Relaxed structures from a DFT study of Co(CH3CH(CH3)NCHCNCH(CH3)CH3) adsorbed on Co/Si-terminated CoSi(100) precovered with 12.8 Si per nm²

They can include metastable forms and reference structures, such as a clean host or a free molecule. Learned potentials proposed many of the starting structures, and made any amorphous part.

A slab (C8Co65H15N2Si84), relaxed in rev-vdW-DF2 with the first 64 atoms held:
174
Lattice="12.4992 0 0 0 12.4992 0 0 0 27.5" pbc="T T F"
Co 0 2.219 6
Co 6.25 2.219 6
Co 3.125 5.344 6
Co 9.374 5.344 6
Co 0 8.469 6
Co 6.25 8.469 6
Co 3.125 11.594 6
Co 9.374 11.594 6
Si 0.983 0 6.055
Si 7.232 0 6.055
Si 4.107 3.125 6.055
Si 10.357 3.125 6.055
Si 0.983 6.25 6.055
Si 7.232 6.25 6.055
Si 4.107 9.374 6.055
Si 10.357 9.374 6.055
Si 4.687 0.58 6.874
Si 10.937 0.58 6.874
Co 2.468 1.562 6.929
Co 8.718 1.562 6.929
Si 1.562 3.704 6.874
Si 7.812 3.704 6.874
Co 5.593 4.687 6.929
Co 11.842 4.687 6.929
Si 4.687 6.829 6.874
Si 10.937 6.829 6.874
Co 2.468 7.812 6.929
Co 8.718 7.812 6.929
Si 1.562 9.954 6.874
Si 7.812 9.954 6.874
Co 5.593 10.937 6.929
Co 11.842 10.937 6.929
Co 4.687 2.468 8.21
Co 10.937 2.468 8.21
Co 1.562 5.593 8.21
Co 7.812 5.593 8.21
Co 4.687 8.718 8.21
Co 10.937 8.718 8.21
Co 1.562 11.842 8.21
Co 7.812 11.842 8.21
Si 0.58 1.562 8.264
Si 6.829 1.562 8.264
Si 3.704 4.687 8.264
Si 9.954 4.687 8.264
Si 0.58 7.812 8.264
Si 6.829 7.812 8.264
Si 3.704 10.937 8.264
Si 9.954 10.937 8.264
Co 5.344 0 9.138
Co 11.594 0 9.138
Si 3.125 0.983 9.084
Si 9.374 0.983 9.084
Co 2.219 3.125 9.138
Co 8.469 3.125 9.138
Si 0 4.107 9.084
Si 6.25 4.107 9.084
Co 5.344 6.25 9.138
Co 11.594 6.25 9.138
Si 3.125 7.232 9.084
Si 9.374 7.232 9.084
Co 2.219 9.374 9.138
Co 8.469 9.374 9.138
Si 0 10.357 9.084
Si 6.25 10.357 9.084
Co 0.004 2.211 10.415
Co 6.251 2.218 10.406
Co 3.129 5.342 10.429
Co 9.38 5.34 10.43
Co 0.024 8.472 10.424
Co 6.247 8.473 10.418
Co 3.123 11.574 10.436
Co 9.4 11.597 10.427
Si 10.358 3.139 10.479
Si 4.101 3.152 10.463
Si 0.98 6.249 10.49
Si 7.239 6.242 10.497
Si 4.106 9.387 10.5
Si 10.372 9.393 10.482
Si 0.976 12.477 10.501
Si 7.247 12.492 10.479
Si 4.68 0.574 11.256
Si 10.953 0.564 11.312
Co 2.444 1.547 11.327
Co 8.726 1.569 11.318
Si 1.564 3.692 11.29
Si 7.795 3.725 11.288
Si 4.702 6.824 11.29
Si 10.947 6.812 11.301
Co 2.473 7.795 11.349
Co 8.729 7.806 11.313
Si 1.586 9.929 11.333
Si 7.825 9.969 11.266
Co 5.6 4.698 11.356
Co 11.833 4.7 11.357
Co 11.848 10.942 11.405
Co 5.61 10.958 11.352
Co 4.668 2.442 12.564
Co 10.919 2.447 12.599
Co 4.717 8.699 12.639
Co 10.96 8.68 12.574
Co 7.878 11.829 12.647
Si 6.839 1.557 12.665
Co 1.564 5.543 12.652
Co 7.878 5.597 12.697
Si 6.852 7.85 12.687
Co 1.554 11.784 12.691
Si 0.562 1.57 12.751
Si 3.734 4.66 12.832
Si 0.591 7.827 12.773
Si 3.728 10.943 12.823
Si 9.983 4.659 12.858
Si 10.023 10.944 12.882
Si 3.135 0.881 13.434
Si 3.14 7.06 13.435
Co 8.437 9.368 13.446
Co 5.385 0.047 13.522
Si 9.361 0.971 13.478
Co 2.154 3.064 13.522
Co 8.358 3.097 13.48
Si 12.447 3.954 13.488
Si 9.404 7.229 13.486
Si 6.297 10.3 13.524
Si 6.185 4.01 13.566
Co 5.42 6.258 13.575
Co 2.262 9.293 13.615
Si 0.011 10.194 13.581
Co 11.611 0.045 13.746
Co 11.619 6.197 13.7
Co 4.518 10.232 14.848
Si 4.953 1.984 14.869
Si 1.14 5.999 14.914
Si 1.199 12.436 14.949
Si 7.213 6.29 14.973
Si 4.78 7.985 15.006
Si 8.445 10.763 15.182
Si 6.733 0.001 15.344
Si 8.513 4.319 15.35
Si 10.812 1.351 15.587
Si 8.39 1.879 15.579
Si 1.327 3.698 15.607
Si 10.852 7.431 15.614
Si 8.536 8.252 15.59
Si 2.664 1.786 15.677
Si 10.785 5.061 15.655
Si 2.459 7.841 15.65
Si 1.849 10.226 15.703
Si 10.661 11.501 15.706
Si 12.024 9.592 15.89
C 4.716 11.152 16.492
Si 11.827 3.202 16.741
N 5.711 12.029 16.785
N 2.645 10.238 17.4
C 3.887 10.667 17.561
H 6.86 0.815 17.89
C 6.099 0.049 18.126
H 4.468 1.49 18.186
H 1.058 9.176 18.177
H 7.609 11.002 18.397
H 0.619 11.604 18.495
C 1.859 9.812 18.59
H 4.289 10.608 18.576
C 4.976 0.785 18.86
C 6.807 11.486 18.975
H 3.203 8.168 19.055
C 1.211 11.04 19.232
H 4.22 0.109 19.28
H 6.128 10.698 19.331
C 2.666 8.974 19.576
H 5.409 1.358 19.695
H 1.974 11.714 19.651
H 7.258 11.962 19.859
H 0.54 10.728 20.046
H 3.39 9.574 20.149
H 1.978 8.518 20.302

A slab (C8Co65H15N2Si84), relaxed in rev-vdW-DF2 with the first 64 atoms held:
174
Lattice="12.4992 0 0 0 12.4992 0 0 0 27.5" pbc="T T F"
Co 0 2.219 6
Co 6.25 2.219 6
Co 3.125 5.344 6
Co 9.374 5.344 6
Co 0 8.469 6
Co 6.25 8.469 6
Co 3.125 11.594 6
Co 9.374 11.594 6
Si 0.983 0 6.055
Si 7.232 0 6.055
Si 4.107 3.125 6.055
Si 10.357 3.125 6.055
Si 0.983 6.25 6.055
Si 7.232 6.25 6.055
Si 4.107 9.374 6.055
Si 10.357 9.374 6.055
Si 4.687 0.58 6.874
Si 10.937 0.58 6.874
Co 2.468 1.562 6.929
Co 8.718 1.562 6.929
Si 1.562 3.704 6.874
Si 7.812 3.704 6.874
Co 5.593 4.687 6.929
Co 11.842 4.687 6.929
Si 4.687 6.829 6.874
Si 10.937 6.829 6.874
Co 2.468 7.812 6.929
Co 8.718 7.812 6.929
Si 1.562 9.954 6.874
Si 7.812 9.954 6.874
Co 5.593 10.937 6.929
Co 11.842 10.937 6.929
Co 4.687 2.468 8.21
Co 10.937 2.468 8.21
Co 1.562 5.593 8.21
Co 7.812 5.593 8.21
Co 4.687 8.718 8.21
Co 10.937 8.718 8.21
Co 1.562 11.842 8.21
Co 7.812 11.842 8.21
Si 0.58 1.562 8.264
Si 6.829 1.562 8.264
Si 3.704 4.687 8.264
Si 9.954 4.687 8.264
Si 0.58 7.812 8.264
Si 6.829 7.812 8.264
Si 3.704 10.937 8.264
Si 9.954 10.937 8.264
Co 5.344 0 9.138
Co 11.594 0 9.138
Si 3.125 0.983 9.084
Si 9.374 0.983 9.084
Co 2.219 3.125 9.138
Co 8.469 3.125 9.138
Si 0 4.107 9.084
Si 6.25 4.107 9.084
Co 5.344 6.25 9.138
Co 11.594 6.25 9.138
Si 3.125 7.232 9.084
Si 9.374 7.232 9.084
Co 2.219 9.374 9.138
Co 8.469 9.374 9.138
Si 0 10.357 9.084
Si 6.25 10.357 9.084
Co 0.004 2.211 10.415
Co 6.251 2.218 10.406
Co 3.13 5.343 10.429
Co 9.38 5.34 10.43
Co 0.024 8.472 10.424
Co 6.247 8.473 10.418
Co 3.123 11.575 10.436
Co 9.4 11.597 10.426
Si 10.358 3.139 10.478
Si 4.101 3.152 10.464
Si 0.98 6.249 10.49
Si 7.239 6.242 10.498
Si 4.106 9.387 10.5
Si 10.371 9.392 10.482
Si 0.976 12.477 10.501
Si 7.247 12.492 10.479
Si 4.681 0.574 11.256
Si 10.953 0.564 11.311
Co 2.444 1.548 11.327
Co 8.725 1.569 11.318
Si 1.565 3.692 11.29
Si 7.794 3.725 11.287
Si 4.702 6.825 11.291
Si 10.947 6.812 11.301
Co 2.474 7.795 11.35
Co 8.728 7.805 11.313
Si 1.586 9.928 11.332
Si 7.825 9.969 11.267
Co 5.599 4.698 11.356
Co 11.833 4.7 11.357
Co 11.848 10.942 11.405
Co 5.61 10.958 11.353
Co 4.668 2.442 12.565
Co 10.92 2.447 12.598
Co 4.717 8.7 12.64
Co 10.96 8.68 12.573
Co 7.878 11.829 12.648
Si 6.839 1.557 12.665
Co 1.565 5.543 12.651
Co 7.878 5.597 12.698
Si 6.852 7.85 12.688
Co 1.555 11.784 12.69
Si 0.562 1.57 12.751
Si 3.734 4.661 12.833
Si 0.592 7.827 12.773
Si 3.728 10.943 12.822
Si 9.983 4.66 12.856
Si 10.022 10.943 12.882
Si 3.135 0.882 13.434
Si 3.14 7.061 13.438
Co 8.437 9.367 13.446
Co 5.386 0.047 13.523
Si 9.363 0.971 13.477
Co 2.155 3.064 13.522
Co 8.358 3.098 13.479
Si 12.448 3.954 13.488
Si 9.404 7.229 13.485
Si 6.296 10.299 13.526
Si 6.184 4.011 13.566
Co 5.42 6.259 13.577
Co 2.262 9.292 13.614
Si 0.011 10.194 13.579
Co 11.612 0.044 13.745
Co 11.62 6.196 13.699
Si 4.955 1.982 14.87
Si 1.143 5.998 14.914
Co 4.514 10.238 14.85
Si 1.201 12.435 14.946
Si 7.214 6.289 14.973
Si 4.78 7.991 15.008
Si 8.452 10.758 15.184
Si 8.519 4.32 15.348
Si 6.742 12.496 15.34
Si 10.812 1.347 15.589
Si 8.392 1.88 15.577
Si 1.328 3.696 15.607
Si 10.854 7.431 15.612
Si 8.538 8.25 15.591
Si 2.666 1.784 15.679
Si 10.792 5.06 15.655
Si 2.459 7.842 15.658
Si 1.855 10.227 15.704
Si 10.667 11.497 15.705
Si 12.03 9.588 15.887
C 4.72 11.159 16.495
Si 11.829 3.198 16.742
N 5.737 12.018 16.786
N 2.635 10.278 17.403
C 3.873 10.719 17.567
H 6.99 0.698 17.892
C 6.165 0.001 18.128
H 4.701 1.61 18.183
H 1.033 9.254 18.198
H 7.514 10.813 18.399
H 0.608 11.694 18.44
C 1.835 9.897 18.598
H 4.248 10.718 18.593
C 5.106 0.836 18.852
C 6.782 11.388 18.985
H 3.163 8.258 19.124
H 4.266 0.236 19.225
C 1.193 11.15 19.197
H 6.039 10.682 19.383
C 2.628 9.084 19.616
H 1.961 11.832 19.596
H 5.57 1.336 19.716
H 7.303 11.837 19.844
H 0.518 10.87 20.018
H 3.352 9.695 20.177
H 1.931 8.654 20.35

A slab (C8Co65H15N2Si84), relaxed in rev-vdW-DF2 with the first 64 atoms held:
174
Lattice="12.4992 0 0 0 12.4992 0 0 0 27.5" pbc="T T F"
Co 0 2.219 6
Co 6.25 2.219 6
Co 3.125 5.344 6
Co 9.374 5.344 6
Co 0 8.469 6
Co 6.25 8.469 6
Co 3.125 11.594 6
Co 9.374 11.594 6
Si 0.983 0 6.055
Si 7.232 0 6.055
Si 4.107 3.125 6.055
Si 10.357 3.125 6.055
Si 0.983 6.25 6.055
Si 7.232 6.25 6.055
Si 4.107 9.374 6.055
Si 10.357 9.374 6.055
Si 4.687 0.58 6.874
Si 10.937 0.58 6.874
Co 2.468 1.562 6.929
Co 8.718 1.562 6.929
Si 1.562 3.704 6.874
Si 7.812 3.704 6.874
Co 5.593 4.687 6.929
Co 11.842 4.687 6.929
Si 4.687 6.829 6.874
Si 10.937 6.829 6.874
Co 2.468 7.812 6.929
Co 8.718 7.812 6.929
Si 1.562 9.954 6.874
Si 7.812 9.954 6.874
Co 5.593 10.937 6.929
Co 11.842 10.937 6.929
Co 4.687 2.468 8.21
Co 10.937 2.468 8.21
Co 1.562 5.593 8.21
Co 7.812 5.593 8.21
Co 4.687 8.718 8.21
Co 10.937 8.718 8.21
Co 1.562 11.842 8.21
Co 7.812 11.842 8.21
Si 0.58 1.562 8.264
Si 6.829 1.562 8.264
Si 3.704 4.687 8.264
Si 9.954 4.687 8.264
Si 0.58 7.812 8.264
Si 6.829 7.812 8.264
Si 3.704 10.937 8.264
Si 9.954 10.937 8.264
Co 5.344 0 9.138
Co 11.594 0 9.138
Si 3.125 0.983 9.084
Si 9.374 0.983 9.084
Co 2.219 3.125 9.138
Co 8.469 3.125 9.138
Si 0 4.107 9.084
Si 6.25 4.107 9.084
Co 5.344 6.25 9.138
Co 11.594 6.25 9.138
Si 3.125 7.232 9.084
Si 9.374 7.232 9.084
Co 2.219 9.374 9.138
Co 8.469 9.374 9.138
Si 0 10.357 9.084
Si 6.25 10.357 9.084
Co 0.025 2.223 10.424
Co 6.245 2.223 10.417
Co 3.122 5.325 10.436
Co 9.399 5.348 10.427
Co 0.004 8.461 10.416
Co 6.251 8.467 10.406
Co 3.129 11.591 10.43
Co 9.381 11.589 10.43
Si 0.98 -0.001 10.491
Si 4.105 3.137 10.5
Si 10.371 3.143 10.482
Si 0.976 6.228 10.501
Si 7.247 6.242 10.479
Si 4.1 9.402 10.463
Si 10.359 9.389 10.479
Si 7.239 12.491 10.497
Si 4.701 0.575 11.289
Si 10.947 0.561 11.301
Co 2.473 1.547 11.347
Co 8.728 1.555 11.312
Si 1.588 3.68 11.333
Si 7.824 3.719 11.266
Si 4.68 6.823 11.256
Si 10.953 6.815 11.311
Co 2.444 7.797 11.329
Co 8.726 7.818 11.317
Si 1.565 9.943 11.291
Si 7.795 9.975 11.287
Co 5.609 4.708 11.353
Co 11.848 4.694 11.405
Co 5.599 10.947 11.355
Co 11.835 10.95 11.358
Co 4.715 2.449 12.641
Co 10.959 2.428 12.573
Co 7.875 5.579 12.649
Co 4.668 8.693 12.564
Co 10.921 8.697 12.6
Si 6.851 1.6 12.684
Co 1.558 5.537 12.692
Si 6.838 7.808 12.663
Co 1.565 11.795 12.657
Co 7.878 11.846 12.697
Si 0.593 1.577 12.773
Si 3.728 4.692 12.826
Si 0.563 7.82 12.753
Si 3.734 10.912 12.835
Si 10.021 4.694 12.879
Si 9.983 10.909 12.856
Si 3.14 0.818 13.434
Co 8.435 3.117 13.444
Si 3.136 7.132 13.434
Si 9.403 0.979 13.485
Si 6.293 4.048 13.526
Co 5.384 6.296 13.521
Si 9.361 7.22 13.475
Co 2.156 9.312 13.524
Co 8.359 9.347 13.478
Si 12.449 10.205 13.489
Co 5.42 0.007 13.573
Co 2.256 3.053 13.62
Si 0.017 3.946 13.566
Si 6.185 10.258 13.565
Co 11.611 6.297 13.743
Co 11.619 12.446 13.699
Co 4.515 3.977 14.857
Si 1.205 6.164 14.949
Si 4.952 8.234 14.869
Si 1.139 12.26 14.921
Si 7.212 0.041 14.971
Si 4.79 1.729 15.007
Si 8.446 4.515 15.175
Si 6.749 6.262 15.331
Si 8.513 10.57 15.347
Si 10.847 1.176 15.613
Si 2.471 1.604 15.648
Si 8.533 2.003 15.589
Si 10.82 7.606 15.579
Si 8.398 8.133 15.577
Si 1.331 9.952 15.606
Si 10.654 5.257 15.7
Si 2.661 8.03 15.677
Si 10.788 11.306 15.652
Si 12.009 3.342 15.847
Si 1.838 3.957 15.771
C 4.738 4.905 16.486
Si 11.832 9.452 16.744
N 5.735 5.784 16.774
N 2.648 4.08 17.476
C 3.912 4.462 17.573
H 6.886 7.08 17.86
C 6.125 6.319 18.11
H 0.512 2.302 18.196
H 0.088 4.923 18.221
H 4.5 7.766 18.154
H 7.639 4.78 18.393
H 4.331 4.433 18.584
H 2.081 1.7 18.789
C 1.925 3.873 18.769
C 5.009 7.071 18.838
C 1.319 2.482 18.921
H 1.373 5.984 18.853
C 0.901 4.995 18.959
C 6.839 5.269 18.969
H 6.165 4.484 19.341
H 4.251 6.408 19.279
H 2.696 3.983 19.552
H 5.45 7.659 19.657
H 7.294 5.759 19.843
H 0.892 2.39 19.931
H 0.458 4.923 19.962

A slab (C8Co65H15N2Si84), relaxed in rev-vdW-DF2 with the first 64 atoms held:
174
Lattice="12.4992 0 0 0 12.4992 0 0 0 27.5" pbc="T T F"
Co 0 2.219 6
Co 6.25 2.219 6
Co 3.125 5.344 6
Co 9.374 5.344 6
Co 0 8.469 6
Co 6.25 8.469 6
Co 3.125 11.594 6
Co 9.374 11.594 6
Si 0.983 0 6.055
Si 7.232 0 6.055
Si 4.107 3.125 6.055
Si 10.357 3.125 6.055
Si 0.983 6.25 6.055
Si 7.232 6.25 6.055
Si 4.107 9.374 6.055
Si 10.357 9.374 6.055
Si 4.687 0.58 6.874
Si 10.937 0.58 6.874
Co 2.468 1.562 6.929
Co 8.718 1.562 6.929
Si 1.562 3.704 6.874
Si 7.812 3.704 6.874
Co 5.593 4.687 6.929
Co 11.842 4.687 6.929
Si 4.687 6.829 6.874
Si 10.937 6.829 6.874
Co 2.468 7.812 6.929
Co 8.718 7.812 6.929
Si 1.562 9.954 6.874
Si 7.812 9.954 6.874
Co 5.593 10.937 6.929
Co 11.842 10.937 6.929
Co 4.687 2.468 8.21
Co 10.937 2.468 8.21
Co 1.562 5.593 8.21
Co 7.812 5.593 8.21
Co 4.687 8.718 8.21
Co 10.937 8.718 8.21
Co 1.562 11.842 8.21
Co 7.812 11.842 8.21
Si 0.58 1.562 8.264
Si 6.829 1.562 8.264
Si 3.704 4.687 8.264
Si 9.954 4.687 8.264
Si 0.58 7.812 8.264
Si 6.829 7.812 8.264
Si 3.704 10.937 8.264
Si 9.954 10.937 8.264
Co 5.344 0 9.138
Co 11.594 0 9.138
Si 3.125 0.983 9.084
Si 9.374 0.983 9.084
Co 2.219 3.125 9.138
Co 8.469 3.125 9.138
Si 0 4.107 9.084
Si 6.25 4.107 9.084
Co 5.344 6.25 9.138
Co 11.594 6.25 9.138
Si 3.125 7.232 9.084
Si 9.374 7.232 9.084
Co 2.219 9.374 9.138
Co 8.469 9.374 9.138
Si 0 10.357 9.084
Si 6.25 10.357 9.084
Co 0.025 2.223 10.424
Co 6.245 2.223 10.417
Co 3.123 5.325 10.436
Co 9.399 5.348 10.427
Co 0.004 8.461 10.416
Co 6.251 8.467 10.406
Co 3.129 11.592 10.43
Co 9.381 11.589 10.43
Si 0.98 -0.001 10.491
Si 4.105 3.137 10.5
Si 10.371 3.143 10.482
Si 0.976 6.229 10.5
Si 7.246 6.242 10.479
Si 4.1 9.402 10.464
Si 10.359 9.389 10.479
Si 7.239 12.491 10.497
Si 4.7 0.575 11.29
Si 10.947 0.561 11.301
Co 2.473 1.547 11.348
Co 8.727 1.555 11.312
Si 1.588 3.68 11.332
Si 7.823 3.719 11.266
Si 4.68 6.823 11.256
Si 10.953 6.815 11.311
Co 2.444 7.797 11.328
Co 8.726 7.819 11.317
Si 1.565 9.943 11.291
Si 7.794 9.975 11.287
Co 5.609 4.708 11.354
Co 11.848 4.694 11.405
Co 5.599 10.948 11.355
Co 11.835 10.95 11.358
Co 4.714 2.45 12.641
Co 10.959 2.428 12.573
Co 7.874 5.579 12.649
Co 4.668 8.693 12.564
Co 10.921 8.697 12.601
Si 6.85 1.6 12.685
Co 1.558 5.537 12.691
Si 6.837 7.808 12.663
Co 1.565 11.796 12.657
Co 7.878 11.847 12.697
Si 0.593 1.577 12.774
Si 3.728 4.692 12.825
Si 0.563 7.821 12.752
Si 3.734 10.913 12.836
Si 10.02 4.694 12.879
Si 9.983 10.909 12.856
Si 3.139 0.82 13.436
Co 8.435 3.117 13.443
Si 3.136 7.132 13.435
Si 9.402 0.979 13.485
Si 6.292 4.048 13.527
Co 5.384 6.296 13.521
Si 9.36 7.221 13.474
Co 2.156 9.313 13.524
Co 8.358 9.348 13.478
Si 12.449 10.206 13.49
Co 5.42 0.008 13.574
Co 2.255 3.054 13.62
Si 0.017 3.947 13.564
Si 6.184 10.259 13.565
Co 11.611 6.297 13.742
Co 11.618 12.445 13.699
Co 4.513 3.981 14.857
Si 1.205 6.164 14.947
Si 4.952 8.233 14.87
Si 1.139 12.262 14.922
Si 7.212 0.041 14.972
Si 4.79 1.733 15.007
Si 8.448 4.514 15.173
Si 6.751 6.262 15.33
Si 8.513 10.571 15.348
Si 10.847 1.176 15.612
Si 8.534 2.003 15.589
Si 10.82 7.608 15.577
Si 8.399 8.133 15.577
Si 1.333 9.953 15.606
Si 2.47 1.606 15.653
Si 10.655 5.258 15.699
Si 2.661 8.029 15.678
Si 10.788 11.306 15.652
Si 12.008 3.343 15.844
Si 1.836 3.958 15.771
C 4.737 4.908 16.487
Si 11.834 9.452 16.743
N 5.743 5.779 16.774
N 2.639 4.099 17.476
C 3.902 4.488 17.576
H 6.942 7.028 17.864
C 6.153 6.294 18.112
H 0.487 2.345 18.207
H 0.081 4.97 18.199
H 4.586 7.805 18.156
H 7.6 4.693 18.389
H 4.307 4.485 18.593
H 2.05 1.74 18.811
C 1.908 3.914 18.768
H 1.369 6.029 18.827
C 5.065 7.088 18.84
C 1.293 2.528 18.932
C 0.891 5.044 18.94
C 6.829 5.219 18.971
H 4.279 6.454 19.274
H 6.127 4.466 19.356
H 2.676 4.027 19.554
H 5.526 7.654 19.663
H 7.314 5.694 19.836
H 0.863 2.45 19.942
H 0.442 4.985 19.942

A slab (Co64Si84), relaxed in rev-vdW-DF2 with the first 64 atoms held:
148
Lattice="12.4992 0 0 0 12.4992 0 0 0 27.5" pbc="T T F"
Co 0 2.219 6
Co 6.25 2.219 6
Co 3.125 5.344 6
Co 9.374 5.344 6
Co 0 8.469 6
Co 6.25 8.469 6
Co 3.125 11.594 6
Co 9.374 11.594 6
Si 0.983 0 6.055
Si 7.232 0 6.055
Si 4.107 3.125 6.055
Si 10.357 3.125 6.055
Si 0.983 6.25 6.055
Si 7.232 6.25 6.055
Si 4.107 9.374 6.055
Si 10.357 9.374 6.055
Si 4.687 0.58 6.874
Si 10.937 0.58 6.874
Co 2.468 1.562 6.929
Co 8.718 1.562 6.929
Si 1.562 3.704 6.874
Si 7.812 3.704 6.874
Co 5.593 4.687 6.929
Co 11.842 4.687 6.929
Si 4.687 6.829 6.874
Si 10.937 6.829 6.874
Co 2.468 7.812 6.929
Co 8.718 7.812 6.929
Si 1.562 9.954 6.874
Si 7.812 9.954 6.874
Co 5.593 10.937 6.929
Co 11.842 10.937 6.929
Co 4.687 2.468 8.21
Co 10.937 2.468 8.21
Co 1.562 5.593 8.21
Co 7.812 5.593 8.21
Co 4.687 8.718 8.21
Co 10.937 8.718 8.21
Co 1.562 11.842 8.21
Co 7.812 11.842 8.21
Si 0.58 1.562 8.264
Si 6.829 1.562 8.264
Si 3.704 4.687 8.264
Si 9.954 4.687 8.264
Si 0.58 7.812 8.264
Si 6.829 7.812 8.264
Si 3.704 10.937 8.264
Si 9.954 10.937 8.264
Co 5.344 0 9.138
Co 11.594 0 9.138
Si 3.125 0.983 9.084
Si 9.374 0.983 9.084
Co 2.219 3.125 9.138
Co 8.469 3.125 9.138
Si 0 4.107 9.084
Si 6.25 4.107 9.084
Co 5.344 6.25 9.138
Co 11.594 6.25 9.138
Si 3.125 7.232 9.084
Si 9.374 7.232 9.084
Co 2.219 9.374 9.138
Co 8.469 9.374 9.138
Si 0 10.357 9.084
Si 6.25 10.357 9.084
Co 0.014 2.21 10.421
Co 6.246 2.218 10.408
Co 3.119 5.33 10.427
Co 9.388 5.345 10.431
Co 0.023 8.468 10.419
Co 6.251 8.472 10.405
Co 3.117 11.583 10.43
Co 9.39 11.598 10.437
Si 4.097 3.141 10.478
Si 10.367 3.144 10.477
Si 0.98 6.234 10.499
Si 7.245 6.245 10.491
Si 4.099 9.392 10.472
Si 10.37 9.396 10.49
Si 0.974 12.477 10.513
Si 7.244 12.491 10.489
Si 4.683 0.566 11.266
Si 10.951 0.569 11.313
Co 2.458 1.536 11.345
Co 8.729 1.576 11.317
Si 1.567 3.691 11.304
Si 7.804 3.737 11.276
Co 5.602 4.692 11.35
Si 4.69 6.807 11.263
Si 10.951 6.82 11.306
Co 2.469 7.783 11.334
Co 8.735 7.818 11.315
Si 1.579 9.935 11.311
Si 7.812 9.981 11.282
Co 5.599 10.944 11.344
Co 11.843 4.704 11.368
Co 11.838 10.947 11.411
Co 4.681 2.435 12.596
Co 10.937 2.46 12.596
Co 4.699 8.672 12.571
Co 10.963 8.688 12.595
Si 6.837 1.589 12.651
Co 1.57 5.544 12.691
Co 7.884 5.612 12.695
Si 6.85 7.84 12.655
Co 1.561 11.777 12.715
Co 7.866 11.857 12.691
Si 0.569 1.574 12.759
Si 3.734 4.659 12.837
Si 0.593 7.813 12.76
Si 3.745 10.911 12.837
Si 10 4.682 12.853
Si 9.998 10.945 12.903
Si 3.17 7.09 13.45
Co 5.394 0.007 13.523
Si 3.154 0.85 13.454
Si 9.37 0.998 13.476
Co 2.183 3.047 13.523
Co 8.376 3.126 13.463
Si 6.197 4.019 13.536
Si 12.453 3.961 13.534
Co 5.402 6.259 13.53
Si 9.394 7.251 13.485
Co 2.264 9.272 13.504
Co 8.386 9.38 13.468
Si 6.195 10.261 13.534
Si 12.491 10.183 13.569
Co 11.598 0.045 13.746
Co 11.621 6.223 13.726
Si 4.949 1.878 14.931
Si 4.945 8.159 14.912
Si 7.104 0.073 14.98
Si 1.195 6.168 14.955
Si 7.126 6.307 14.971
Si 1.173 12.468 14.952
Si 8.502 4.394 15.296
Si 8.472 10.661 15.293
Si 1.613 10.122 15.525
Si 10.856 1.363 15.568
Si 8.487 1.97 15.602
Si 1.429 3.811 15.567
Si 10.777 5.062 15.644
Si 10.781 7.411 15.637
Si 8.477 8.219 15.598
Si 2.633 1.793 15.682
Si 2.64 8.014 15.7
Si 10.657 11.501 15.705
Si 11.879 9.533 15.908
Si 11.91 3.239 16.66
